Relaxed crystal structures

ScInSe3 (Cmc21), relaxed in r2SCAN+rVV10:
{"group": "Cmc2_1", "cell": {"a": 3.884, "b": 19.191, "c": 6.852}, "sites": [["Sc", "4a", 0, 0.1662, 0], ["In", "4a", 0, 0.3608, 0.0144], ["Se", "4a", 0, 0.0838, 0.3145], ["Se", "4a", 0, 0.2454, 0.6566], ["Se", "4a", 0, 0.4135, 0.3617]]}

Tl3ScSe3 (P21/m), relaxed in r2SCAN+rVV10:
{"group": "P2_1/m", "cell": {"a": 8.65, "b": 4.009, "c": 11.694, "beta": 93.85}, "sites": [["Tl", "2e", 0.109, 0.25, 0.3487], ["Tl", "2e", 0.1594, 0.25, 0.8617], ["Tl", "2e", 0.6674, 0.25, 0.8821], ["Sc", "2e", 0.6113, 0.25, 0.3842], ["Se", "2e", 0.1733, 0.25, 0.6049], ["Se", "2e", 0.5875, 0.25, 0.1519], ["Se", "2e", 0.6032, 0.25, 0.6148]]}

KSc5Se8 (C2/m), relaxed in r2SCAN+rVV10:
{"group": "C2/m", "cell": {"a": 19.856, "b": 3.87, "c": 9.479, "beta": 104.59}, "sites": [["K", "2a", 0, 0, 0], ["Sc", "2d", 0, 0.5, 0.5], ["Sc", "4i", 0.1551, 0, 0.4623], ["Sc", "4i", 0.2044, 0, 0.8438], ["Se", "4i", 0.0768, 0, 0.6563], ["Se", "4i", 0.2659, 0, 0.347], ["Se", "4i", 0.3339, 0, 0.0042], ["Se", "4i", 0.4183, 0, 0.6914]]}

Sc2Se3 (Pnma), relaxed in r2SCAN+rVV10:
{"group": "Pnma", "cell": {"a": 7.031, "b": 9.921, "c": 6.454}, "sites": [["Sc", "4c", 0.1108, 0.25, 0.9509], ["Sc", "4b", 0, 0, 0.5], ["Se", "4c", 0.443, 0.25, 0.1631], ["Se", "8d", 0.322, 0.0825, 0.6696]]}
